Relaxed crystal structures

Ti3Cu4Si4 (Immm), relaxed in r2SCAN:
{"group": "Immm", "cell": {"a": 3.766, "b": 6.335, "c": 12.487}, "sites": [["Ti", "2a", 0, 0, 0], ["Ti", "4j", 0.5, 0, 0.3813], ["Cu", "8l", 0, 0.3044, 0.3268], ["Si", "4h", 0, 0.1915, 0.5], ["Si", "4i", 0, 0, 0.2174]]}

Sc3Cu4Si2B2 (Immm), relaxed in r2SCAN:
{"group": "Immm", "cell": {"a": 3.801, "b": 6.131, "c": 12.621}, "sites": [["Sc", "2a", 0, 0, 0], ["Sc", "4j", 0.5, 0, 0.3795], ["Cu", "8l", 0, 0.3027, 0.3452], ["B", "4h", 0, 0.1437, 0.5], ["Si", "4i", 0, 0, 0.2164]]}

Ni2Cu3Al6 (Immm), relaxed in r2SCAN:
{"group": "Immm", "cell": {"a": 4.091, "b": 5.824, "c": 12.151}, "sites": [["Cu", "2a", 0, 0, 0], ["Cu", "4i", 0, 0, 0.3299], ["Ni", "4j", 0.5, 0, 0.1683], ["Al", "8l", 0, 0.2536, 0.1632], ["Al", "4h", 0, 0.241, 0.5]]}
